Relaxed structures: Al3Lu on amorphous Al2O3

The learned potential PET-MAD made the oxide and the electrode by melting and quenching. DFT then relaxed the atoms toward forces of 0.1 eV/Å.

A periodic stack of oxide and electrode (Al104Lu15O87), relaxed in r2SCAN:
206
Lattice="10.5 0 0 0 10.5 0 0 0 26.9249" pbc="T T T"
O 10.29 9.963 0.026
O 7.834 8.389 0.158
Al 10.146 3.269 0.484
O 2.013 5.846 0.605
O 7.021 5.943 0.716
Al 0.391 6.27 0.835
O 9.318 1.773 1.093
O 4.63 1.521 1.19
O 1.434 3.122 1.189
O 6.736 3.36 1.238
O 4.209 4.415 1.238
Al 7.509 1.688 1.307
O 2.686 9.391 1.389
Al 5.132 10.223 1.439
O 6.867 0 1.53
O 10.054 4.839 1.49
Al 10.131 0.261 1.634
O 5.67 8.311 1.595
Al 5.131 3.079 1.931
Al 7.606 8.932 1.853
Al 2.922 5.359 1.982
O 0.402 7.556 2.106
O 1.076 0.889 2.347
Al 7.213 5.838 2.49
Al 1.992 8.191 2.504
O 9.182 9.579 2.612
O 3.245 6.999 2.687
O 7.957 7.432 2.829
Al 2.624 0.176 2.919
Al 1.534 2.705 2.919
Al 4.911 7.449 3.035
O 7.716 1.766 3.116
O 4.405 10.256 3.076
O 8.05 4.48 3.209
Al 9.778 4.586 3.235
O 5.637 5.862 3.24
O 2.311 4.47 3.392
Al 9.615 7.796 3.431
O 5.488 3.17 3.623
O 2.824 1.774 3.723
O 0.059 3.135 3.852
O 1.839 9.326 3.878
O 9.918 6.085 4.045
Al 7.289 3.182 4.192
Al 8.281 0.733 4.466
O 5.126 8.292 4.563
Al 5.056 4.575 4.663
Al 5.239 10.086 4.658
O 6.915 10.293 4.844
O 10.049 0.457 4.961
O 10.166 8.191 5.141
Al 2.547 4.954 5.177
O 4.019 5.972 5.226
Al 0.706 9.613 5.298
Al 3.145 1.984 5.449
O 8.433 2.353 5.351
O 6.628 4.43 5.404
Al 10.228 2.215 5.453
O 3.723 3.624 5.562
O 4.071 0.448 5.784
Al 10.23 6.429 5.777
O 1.463 2.277 6.035
O 1.261 5.689 5.966
Al 4.877 7.279 5.994
O 1.713 9.791 6.738
Al 7.224 5.243 6.828
O 8.941 5.726 6.778
O 6.187 6.669 6.996
O 4.273 8.391 7.155
Al 3.484 9.955 7.235
Al 1.006 2.752 7.787
Al 6.835 3.009 8.283
Al 9.218 1.627 8.454
Al 6.434 0.494 8.751
Lu 9.296 4.684 8.762
Lu 1.017 10.167 8.79
Lu 5.683 7.797 8.852
Al 8.617 9.252 9.185
Al 2.89 1.991 9.326
Al 1.831 4.844 9.262
Al 0.286 7.198 9.283
Al 4.011 10.149 10
Al 6.47 4.947 10.271
Al 0.391 2.826 10.59
Al 5.147 2.178 10.653
Al 7.769 2.552 10.726
Al 3.979 5.932 10.722
Al 8.289 6.968 10.674
Al 2.446 8.124 10.784
Al 9.554 0.638 11.1
Al 10.297 8.636 11.42
Al 3.012 3.547 11.543
Lu 6.759 9.963 11.605
Lu 1.965 0.583 12.055
Al 8.438 4.662 12.192
Lu 0.77 5.559 12.225
Al 5.99 7.119 12.537
Al 4.041 9.169 12.984
Lu 5.589 3.955 13.233
Al 7.667 1.754 13.446
Al 10.461 2.295 13.434
Al 1.442 8.255 13.538
Al 3.536 6.145 13.614
Al 9.664 10.096 13.559
Al 4.567 1.195 13.727
Lu 8.855 7.226 13.742
Al 2.36 3.372 14.174
Lu 6.595 9.486 14.781
Lu 8.784 4.147 15.081
Al 6.411 6.136 15.079
Lu 1.974 0.267 15.221
Al 3.724 8.188 15.512
Al 9.162 1.063 15.627
Lu 1.095 6.186 15.711
Al 6.609 2.055 16.055
Al 9.924 8.918 16.115
Al 3.948 2.646 16.315
Al 4.075 5.646 16.443
Al 0.732 2.772 16.493
Al 8.45 6.826 16.833
Al 4.67 10.332 17.018
Al 5.879 7.703 17.232
Al 1.974 8.71 17.42
Al 0.073 0.331 17.826
Al 8.697 2.474 17.755
Lu 6.515 4.566 17.936
Al 9.957 4.83 17.92
Al 2.373 4.257 17.955
Al 2.588 1.15 18.125
Lu 7.577 10.125 18.052
Al 5.094 8.391 19.562
O 2.706 4.053 19.724
O 6.989 4.763 20.161
Lu 1.218 8.921 20.245
O 7.431 10.009 20.201
Al 8.728 4.123 20.271
Al 2.227 2.373 20.407
O 3.734 8.561 20.648
O 1.429 6.762 20.731
O 6.358 7.511 20.673
O 8.562 2.404 20.848
Al 2.586 5.443 20.778
O 9.581 8.024 20.863
O 0.662 2.928 20.973
Al 7.865 8.468 21
Al 7.442 1.039 21.199
Al 5.997 5.825 21.17
O 0.755 0.348 21.285
O 4.257 5.619 21.334
Al 10.027 1.618 21.634
O 9.684 5.061 21.582
Al 10.411 6.678 21.645
O 5.934 1.479 21.799
O 3.009 1.64 22.141
O 8.749 0.388 22.285
O 2.074 4.73 22.373
Al 3.663 8.44 22.386
Al 0.437 3.991 22.508
O 1.962 8.994 22.509
Al 1.889 0.344 22.63
O 7.701 8.371 22.781
Al 4.664 1.884 22.855
O 6.452 5.734 22.937
O 10.358 2.441 23.179
O 4.765 3.684 23.21
Al 3.623 5.136 23.16
O 4.39 9.681 23.322
O 3.763 7.005 23.416
O 0.273 7.106 23.395
Al 8.5 9.771 23.581
Al 6.329 4.194 23.89
Al 6.986 7.176 23.875
O 7.633 3.032 24.023
Al 0.979 8.693 24.024
O 1.091 0.05 24.17
O 10.306 4.618 24.174
O 5.181 1.316 24.519
O 7.127 10.278 24.494
O 9.702 9.006 24.625
Al 9.494 3.061 24.654
Al 9.852 6.198 24.67
Al 5.438 9.819 24.674
Al 7.352 1.474 24.895
O 3.218 5.231 24.947
O 8.156 6.424 24.86
O 9.116 1.256 25.091
O 5.948 8.044 25.067
Al 3.467 6.985 25.188
O 2.308 8.382 25.412
Al 0.248 0.73 25.602
O 5.937 4.469 25.619
O 0.512 2.605 25.883
O 3.704 2.942 26.123
Al 4.915 1.61 26.276
O 8.836 3.839 26.297
Al 4.248 4.733 26.326
O 10.268 6.985 26.285
Al 9.378 8.554 26.304
O 2.031 0.729 26.404
O 4.585 10.106 26.43
O 6.706 1.642 26.499
Al 2.124 2.456 26.641
O 4.544 6.622 26.57
Al 2.784 9.686 26.574
Al 7.256 4.395 26.809
Al 6.201 7.39 26.83

A periodic stack of oxide and electrode (Al104Lu15O87), relaxed in r2SCAN:
206
Lattice="10.5 0 0 0 10.5 0 0 0 27.5115" pbc="T T T"
Al 2.809 6.117 0.206
O 6.165 3.554 0.311
O 6.262 6.055 0.447
Al 0.341 0.783 0.477
Al 5.8 1.849 0.534
O 3.499 4.373 0.503
O 8.97 4.85 0.516
O 4.032 1.544 0.604
Al 2.825 2.813 0.846
Al 3.533 10.319 0.847
O 1.702 10.115 0.907
O 1.077 6.178 0.997
Al 7.261 4.755 1.091
Al 5.71 7.697 1.112
Al 1.122 8.141 1.117
O 4.067 6.9 1.427
O 9.821 8.475 1.362
Al 10.135 5.538 1.733
O 4.897 9.576 1.687
O 10.121 1.613 1.882
O 6.235 1.433 2.206
O 2.357 2.651 2.55
O 6.638 7.961 2.599
O 8.995 6.496 2.747
O 1.999 7.983 2.686
Al 6.294 10.067 2.734
O 8.13 10.081 2.729
O 7.2 4.345 2.807
O 0.181 4.37 2.926
Al 0.626 2.667 3.003
Al 3.39 6.842 3.075
Al 8.835 8.377 3.088
Al 9.084 0.983 3.294
Al 6.441 2.784 3.382
O 2.889 5.281 3.6
Al 3.128 3.615 3.919
Al 8.03 5.555 3.97
O 7.903 2.105 4.12
O 10.223 9.306 4.12
O 4.844 3.031 4.215
Al 1.25 8.442 4.177
O 0.014 1.559 4.254
Al 6.181 7.759 4.349
O 4.357 7.507 4.457
O 6.005 9.673 4.455
Al 0.605 5.09 4.685
O 8.036 7.901 4.696
O 1.543 3.49 4.936
O 6.533 5.977 4.89
O 0.912 6.861 4.922
O 9.319 4.996 5.002
O 2.469 9.305 5.061
Al 0.707 2.111 5.833
O 8.439 0.265 5.907
Al 10.019 9.957 5.868
O 3.254 1.694 6.015
Al 8 2.117 5.968
Al 3.584 8.138 5.986
Al 6.624 10.261 6.006
Al 4.786 2.54 6.051
O 6.219 1.482 6.192
Al 2.756 0.062 6.326
O 0.935 0.422 6.428
O 7.489 3.796 6.429
O 9.682 2.691 6.525
Al 6.373 5.189 6.535
Al 8.21 7.792 6.461
O 4.825 4.206 6.695
O 9.882 8.358 6.673
Al 9.198 4.47 6.765
O 0.441 5.246 6.831
Al 0.65 7.038 6.78
O 6.81 8.745 6.914
O 4.199 9.569 6.89
O 2.22 7.739 7.077
O 8.064 6.179 7.182
Al 4.257 5.362 8.142
Lu 5.395 8.586 8.648
Al 2.553 7.263 8.866
Lu 1.04 4.778 8.976
Al 8.533 5.943 9.002
Al 7.146 0.51 9.649
Al 1.553 1.707 9.77
Lu 9.086 2.797 9.795
Al 3.811 3.377 9.811
Al 4.361 0.818 9.874
Al 10.492 7.637 9.932
Al 10.015 10.311 9.961
Al 6.107 5.317 10.121
Al 7.861 8.346 10.682
Al 4.306 7.103 11.028
Lu 2.39 9.39 11.046
Lu 6.182 2.759 11.685
Al 0.778 3.777 11.754
Lu 8.765 5.551 11.76
Al 1.484 6.464 11.864
Al 8.355 0.539 11.979
Al 3.319 1.596 12.219
Lu 5.554 9.822 12.184
Al 0.516 1.033 12.326
Al 3.363 4.275 12.269
Lu 10.086 8.651 13.048
Al 9.147 2.865 13.063
Al 5.56 5.508 13.18
Al 7.23 7.557 13.425
Al 3.567 7.928 13.557
Al 0.141 5.54 14.042
Al 2.394 10.297 13.971
Al 7.008 1.369 14.185
Al 2.927 5.511 14.518
Lu 1.357 2.897 14.74
Lu 4.556 2.929 14.814
Lu 7.62 4.388 14.968
Al 5.146 10.113 15.131
Al 8.959 7.057 15.331
Al 7.996 9.622 15.431
Al 0.235 0.011 15.624
Al 9.194 2.077 15.886
Lu 1.472 7.779 15.877
Lu 5.33 7.144 16.028
Al 2.952 0.536 16.501
Al 6.438 1.731 16.832
Al 10.297 4.927 16.8
Al 2.822 5.085 17.223
Al 5.726 4.397 17.328
Al 7.858 5.971 17.56
Al 9.517 8.127 17.723
Al 5.373 9.825 17.729
Al 3.832 2.685 17.887
Al 8.698 0.256 18.027
Al 8.302 3.32 18.142
Al 1.066 9.84 18.106
Al 3.259 8.116 18.182
Lu 0.887 2.468 18.329
Al 7.044 8.15 18.807
Al 3.429 0.507 19.284
Lu 6.481 1.278 19.899
O 3.291 7.968 20.01
Al 10.14 0.635 20.282
O 0.375 2.279 20.413
O 6.505 7.336 20.461
O 1.406 5.037 20.745
O 0.418 9.553 20.849
Al 4.738 7.447 20.885
Al 2.159 9.103 21.049
O 4.4 5.63 21.138
O 5.988 2.972 21.151
Al 0.395 6.309 21.438
O 9.391 7.255 21.384
O 9.059 0.388 21.706
Al 5.67 4.573 21.739
Al 0.509 3.385 21.831
Al 2.86 4.881 21.758
Al 7.639 7.067 21.805
O 1.629 7.502 21.99
Al 9.527 9.109 21.954
O 4.762 8.567 22.194
O 6.69 0.734 22.295
O 2.278 3.259 22.303
O 6.961 5.544 22.606
O 10.458 5.073 22.669
O 7.854 8.585 22.703
O 2.445 10.008 22.675
Al 5.747 2.175 22.801
Al 8.521 1.624 22.987
O 9.96 2.563 22.982
O 4.737 3.789 23.138
O 4.35 1.156 23.41
O 3.018 5.662 23.431
Al 4.157 9.692 23.36
O 10.336 9.348 23.527
Al 7.048 9.93 23.451
Al 3.091 2.377 23.586
O 7.238 2.879 23.603
Al 2.252 7.207 23.604
Al 1.204 10.446 23.855
Al 7.184 4.552 24.192
O 8.195 0.457 24.433
O 1.633 1.556 24.405
Al 10.357 5.353 24.356
O 3.289 8.358 24.442
Al 4.07 4.842 24.648
O 0.729 6.911 24.558
O 5.71 9.614 24.551
O 8.681 5.105 24.992
Al 10.422 8.436 25.043
O 3.111 3.384 25.112
O 5.8 4.745 25.309
O 1.226 9.626 25.498
Al 1.516 2.825 25.657
O 0.452 4.247 25.656
Al 2.728 8.853 26.005
Al 8.235 1.04 26.108
O 9.187 8.028 26.102
O 3.807 5.892 26.179
Al 5.794 9.756 26.307
O 8.798 2.587 26.392
Al 9.307 4.172 26.412
O 4.056 9.746 26.722
O 6.534 0.839 26.765
Al 5.138 4.935 27.038
O 9.342 0.074 27.176
O 2.193 7.79 27.231
O 1.419 2.186 27.334
O 6.804 8.734 27.424
Al 8.698 8.878 27.494

A periodic stack of oxide and electrode (Al104Lu15O87), relaxed in r2SCAN:
206
Lattice="10.5 0 0 0 10.5 0 0 0 27.2266" pbc="T T T"
O 4.25 5.202 0.029
O 10.427 7.215 0.117
O 4.873 2.262 0.154
O 7.07 3.92 0.238
Al 6.004 8.401 0.273
O 6.061 10.116 0.318
Al 0.999 3.232 0.496
O 0.583 1.483 0.579
Al 5.392 3.95 0.561
O 7.712 7.907 0.702
Al 2.688 5.247 0.887
Al 5.891 1.094 1.12
O 4.694 7.832 1.235
O 0.623 9.431 1.247
Al 8.218 3.274 1.327
O 9.97 3.782 1.301
O 2.508 3.536 1.527
O 7.573 1.596 1.76
O 1.844 6.427 1.92
Al 0.529 7.725 1.881
Al 0.881 0.483 2.046
O 5.184 3.94 2.391
Al 7.889 7.613 2.431
O 9.473 6.772 2.526
O 4.872 1.258 2.589
Al 3.643 2.676 2.64
O 2.413 0.92 2.719
Al 9.79 4.989 2.674
O 8.116 4.332 2.78
O 6.466 6.646 2.933
Al 4.799 7.439 2.894
Al 8.22 0.499 3.02
O 9.985 0.676 3.105
O 7.705 9.248 3.177
Al 6.486 4.863 3.281
Al 3.812 0.09 3.396
O 0.756 4.804 3.686
O 3.815 6.218 3.732
O 4.407 8.954 3.745
Al 1.948 6.318 3.759
O 1.038 7.905 3.76
O 2.993 3.087 4.287
O 8.024 0.85 4.776
Al 1.295 3.49 4.803
Al 10.051 0.672 4.951
O 6.831 4.852 4.982
O 3.849 0.432 5.106
Al 7.764 9.225 5.054
O 10.385 2.423 5.15
O 9.482 9.459 5.179
Al 0.504 8.639 5.328
O 1.157 10.352 5.433
O 2.183 6.169 5.546
Al 3.95 6.041 5.595
O 7.694 7.548 5.576
Al 4.568 9.241 5.604
O 5.717 2.331 5.788
Al 4.013 2.731 5.766
Al 7.995 5.89 5.866
O 6.276 9.796 5.929
O 9.591 5.223 6.009
O 4.848 7.477 6.006
O 4.495 4.463 6.197
Al 7.026 1.212 6.317
Al 2.548 0.336 6.389
O 1.177 4.046 6.483
Al 6.292 3.962 6.492
Al 9.739 3.479 6.599
O 7.925 3 6.741
Al 0.838 5.839 6.738
O 0.329 7.59 6.726
O 2.802 2.011 6.803
O 3.38 9.406 6.996
O 7.012 5.576 7.354
Lu 6.427 7.866 7.481
Lu 1.661 2.918 8.375
Al 8.194 10.044 8.468
Lu 10.353 7.822 8.84
Lu 8.355 2.361 8.915
Lu 3.013 8.95 9.055
Al 0.513 0.326 9.233
Al 5.117 2.093 9.216
Al 7.551 5.66 9.151
Al 2.279 5.888 9.283
Al 10.118 4.748 9.499
Al 5.813 10.059 10.019
Al 5.232 7.111 10.062
Al 7.777 8.023 10.39
Al 5.604 4.369 10.465
Al 3.266 0.961 10.905
Al 3.032 3.66 10.899
Al 8.938 0.196 11.02
Al 8.09 4.047 11.223
Al 1.631 7.392 11.426
Lu 0.214 2.609 11.696
Al 1.109 10.076 11.828
Al 3.872 5.963 11.949
Al 9.842 5.813 12.006
Lu 6.304 1.765 12.09
Lu 4.189 8.855 12.497
Al 9.474 8.309 12.637
Al 7.141 9.494 12.573
Lu 6.902 6.346 12.936
Al 1.651 4.98 12.988
Al 8.508 3.635 13.735
Al 4.5 3.67 13.816
Lu 9.562 0.714 14.141
Lu 2.724 1.088 14.101
Al 1.285 8.336 14.146
Al 4.355 6.422 14.549
Al 5.726 10.075 14.685
Al 0.608 3.341 14.787
Al 6.594 2.103 14.909
Al 8.247 8.786 14.985
Lu 9.513 6.103 15.313
Al 6.49 4.739 15.403
Al 1.988 5.73 15.501
Al 3.52 8.867 15.589
Al 1.093 9.956 16.226
Al 3.054 3.214 16.337
Al 8.812 3.211 16.372
Lu 6.269 7.66 16.675
Al 7.242 0.176 16.805
Al 0.693 1.831 17.078
Al 3.261 0.737 17.239
Al 4.31 5.348 17.193
Al 1.074 7.54 17.273
Lu 5.742 2.608 17.641
Al 9.344 9.404 17.614
Al 7.471 5.104 17.842
Lu 0.814 4.673 18.067
Al 3.668 7.73 18.14
Al 5.263 10.001 18.348
Al 8.856 1.579 18.391
Al 9.166 6.924 18.49
O 8.823 2.475 20.047
O 3.641 7.595 20.028
Al 7.478 3.659 20.069
O 1.668 4.828 20.161
O 5.377 10.071 20.24
Al 2.292 6.48 20.418
O 6.061 2.542 20.828
O 0.901 7.458 20.843
O 0.823 2.112 20.989
Al 4.173 8.989 20.991
O 2.637 9.991 20.991
Al 8.872 6.484 21.077
Al 6.302 0.751 21.184
O 3.207 2.567 21.197
O 10.265 10.217 21.189
Al 9.626 1.488 21.314
O 7.761 4.973 21.315
Al 1.101 9.108 21.259
Al 1.703 3.598 21.381
O 7.98 0.503 21.531
Al 2.214 1.112 21.515
Al 4.691 3.238 21.775
O 8.2 7.947 21.76
O 4.961 4.981 21.894
Al 8.79 9.508 22.009
O 2.637 6.291 22.246
O 9.927 6.055 22.549
Al 6.605 4.941 22.622
O 4.591 8.35 22.596
O 5.548 0.532 22.763
Al 1.029 6.904 22.822
Al 4.326 6.464 22.919
O 9.694 2.236 22.986
O 1.129 8.669 22.991
O 1.66 0.799 23.182
O 1.699 3.638 23.235
O 6.887 3.371 23.402
O 4.448 2.953 23.537
O 6.216 6.374 23.534
O 9.326 9.844 23.684
Al 0.784 2.192 23.929
Al 5.822 1.832 24.028
Al 5.049 9.655 24.017
Al 0.607 10.012 24.042
Al 8.437 2.839 24.084
Al 9.583 5.784 24.285
Al 3.153 3.865 24.353
O 3.808 5.582 24.531
O 6.783 9.187 24.53
O 0.736 6.373 24.598
Al 6.91 7.424 24.718
O 7.527 1.437 24.781
O 9.233 4.191 24.804
Al 8.17 10.296 24.946
O 4.802 0.735 25.041
O 4.053 8.577 25.096
O 0.202 1.084 25.19
O 8.584 7.06 25.195
O 2.649 2.732 25.618
O 1.084 9.231 25.586
Al 4.224 6.601 25.987
Al 3.699 1.418 26.232
O 5.906 7.178 26.152
Al 2.743 9.001 26.159
Al 1.095 6.453 26.282
O 9.107 9.761 26.394
O 2.643 7.217 26.64
Al 0.384 0.036 26.672
Al 9.007 8.004 26.714
O 2.8 0.081 26.898
O 1.392 4.831 26.927

A periodic stack of oxide and electrode (Al104Lu15O87), relaxed in r2SCAN:
206
Lattice="10.5 0 0 0 10.5 0 0 0 28.3344" pbc="T T T"
O 7.613 10.211 0.025
O 4.297 3.386 0.172
O 5.372 8.088 0.336
Al 9.112 5.928 0.448
O 4.671 0.481 0.465
Al 3.495 1.873 0.509
Al 3.919 9.208 0.631
O 8.523 4.201 0.741
Al 2 6.153 0.68
Al 9.482 10.165 0.661
Al 5.888 3.823 0.805
O 0.883 10.114 0.762
Al 6.397 0.591 0.933
O 6.819 2.316 0.947
O 7.892 6.972 0.934
O 9.577 1.414 0.965
O 0.264 5.808 1.058
O 2.579 7.759 1.13
Al 0.934 1.367 1.446
Al 6.317 7.027 1.539
O 5.484 5.361 1.73
Al 8.605 2.701 1.778
O 2.782 1.935 2.142
O 2.368 5.161 2.186
O 9.192 9.317 2.153
O 0.153 3.064 2.435
O 3.758 9.589 2.422
Al 0.601 4.803 2.587
O 6.53 10.339 2.575
Al 4.016 5.365 2.837
Al 2.783 8.174 2.833
O 0.593 0.64 3.22
O 6.671 7.741 3.159
Al 7.774 9.168 3.217
O 7.821 2.698 3.32
O 4.046 7.032 3.352
Al 10.468 9.49 3.409
Al 4.984 10.291 3.555
Al 3.471 2.543 3.66
O 1.26 8.274 3.692
O 4.917 1.529 3.955
Al 0.426 2.2 4.042
O 4.3 4.111 4.014
O 10.24 5.214 3.994
Al 5.393 7.569 4.432
Al 6.684 2.089 4.491
O 1.967 2.996 4.524
O 9.061 9.132 4.496
O 5.007 9.169 4.83
O 7.369 0.718 5.285
O 2.26 6.113 5.319
O 5.7 6.081 5.305
O 10.026 1.962 5.489
Al 1.36 7.59 5.467
Al 2.107 4.442 5.706
Al 9.843 5.396 5.677
O 6.314 3.223 5.835
Al 5.017 4.459 5.822
O 10.202 7.12 6.01
Al 8.762 0.943 6.223
Al 9.061 8.498 6.165
O 1.589 9.111 6.208
O 0.507 4.271 6.463
O 8.287 5.009 6.469
O 7.525 7.829 6.491
O 3.525 3.852 6.6
Al 6.983 6.241 6.57
O 9.582 10.034 6.949
Al 0.077 2.688 7.177
O 1.333 1.379 7.322
Al 7.279 3.637 7.36
Al 0.912 10.114 7.431
O 8.723 2.296 7.522
O 5.974 5.073 7.534
Lu 3.03 2.402 8.216
Al 3.478 7.651 9.05
Al 5.343 5.76 9.152
Al 0.895 3.731 9.739
Lu 8.662 2.302 9.772
Al 1.16 9.233 9.848
Al 3.902 10.313 9.937
Al 5.582 2.358 10
Al 0.891 6.626 10.12
Al 3.145 5.172 10.423
Al 5.849 8.142 10.381
Al 7.016 10.496 10.682
Al 7.001 4.701 10.872
Al 9.571 4.945 10.997
Lu 8.648 7.743 11.131
Al 2.803 2.595 11.2
Al 9.48 0.054 11.879
Al 2.052 0.119 11.969
Lu 3.487 7.91 12.137
Al 0.688 8.271 12.316
Al 4.691 0.812 12.437
Al 10.422 2.486 12.439
Al 7.052 2.06 12.508
Al 6.242 6.636 12.616
Lu 4.777 4.12 12.824
Lu 1.32 5.096 12.99
Lu 6.742 9.357 13.533
Lu 8.337 4.521 13.71
Al 2.672 2.349 13.9
Al 9.47 7.55 14.09
Al 8.695 1.506 14.513
Al 3.727 9.792 14.464
Lu 0.702 10.373 14.588
Al 4.655 7.06 14.747
Al 1.919 7.497 14.823
Al 0.321 2.991 15.225
Lu 5.66 1.656 15.335
Al 5.859 4.575 15.663
Al 10.377 5.652 15.804
Al 8.249 9.845 15.982
Lu 2.87 4.596 16.108
Lu 7.508 6.935 16.111
Al 5.622 9.248 16.337
Al 2.522 1.603 16.53
Al 8.334 3.817 16.615
Al 10.383 8.313 16.569
Lu 2.788 9.224 17.298
Lu 10.209 0.821 17.507
Al 4.549 6.684 17.596
Al 1.491 6.513 18.002
Al 5.972 3.128 18.061
Al 7.329 0.624 18.275
Al 4.66 0.767 18.287
Al 1.021 3.391 18.269
Al 8.463 8.585 18.467
Al 5.726 8.691 18.871
Al 8.71 2.93 18.969
Al 3.59 3.464 19.149
Al 0.583 8.906 19.194
Al 2.185 1.04 19.427
Lu 6.931 5.693 19.352
O 8.566 5.837 20.652
Al 9.638 7.223 20.765
Al 9.719 4.452 20.936
O 3.431 3.938 21.006
O 0.393 8.562 20.992
O 2.397 1.192 21.307
O 0.386 5.815 21.323
O 6.052 5.522 21.36
O 0.328 3.016 21.699
O 8.609 0.869 21.812
Al 2.181 2.916 21.932
O 8.488 8.148 21.907
Al 4.487 5.012 21.981
Al 9.336 2.307 22.344
O 8.452 3.862 22.314
O 3.37 6.37 22.449
Al 1.652 5.87 22.523
Al 8.743 9.825 22.456
Al 1.005 8.811 22.579
O 2.679 9.285 22.562
Al 3.328 0.477 22.661
Al 7.078 4.878 22.69
Al 7.11 7.793 23.004
O 5.438 7.882 23.056
O 1.959 4.245 23.2
O 3.47 2.174 23.301
O 5.522 4.057 23.282
Al 3.767 7.983 23.286
O 10.314 9.832 23.422
O 1.061 7.278 23.459
O 7.411 9.497 23.648
O 4.491 10.345 23.832
O 7.555 6.247 23.877
O 9.415 2.208 24.142
Al 4.872 2.713 24.303
Al 6.071 10.247 24.485
O 6.368 1.588 24.74
Al 2.4 4.073 24.893
O 9.975 5.324 24.906
O 3.278 8.239 25.018
Al 8.098 1.669 25.216
Al 10.004 3.579 25.153
O 2.142 5.751 25.241
Al 0.627 6.747 25.15
O 9.692 7.903 25.198
Al 10.046 9.67 25.162
Al 8.508 6.559 25.44
O 1.14 2.992 25.621
O 4.029 3.75 25.571
O 8.539 0.023 25.737
Al 3.727 9.847 25.759
O 3.322 1.039 25.904
O 5.509 9.488 26.051
O 0.863 10.397 26.116
O 8.604 3.03 26.259
Al 2.974 6.921 26.303
Al 1.739 1.46 26.423
O 4.756 6.478 26.4
O 7.385 7.777 26.367
O 1.285 7.508 26.763
Al 5.707 7.858 26.858
O 8.767 5.677 27.031
Al 8.121 9.256 26.987
Al 4.444 4.715 27.075
Al 7.945 4.17 27.379
O 3.052 9.261 27.406
O 6.239 4.457 27.485
Al 1.142 9.163 27.549
O 9.739 9.034 27.618
O 2.954 5.58 27.698
O 1.846 1.837 28.157
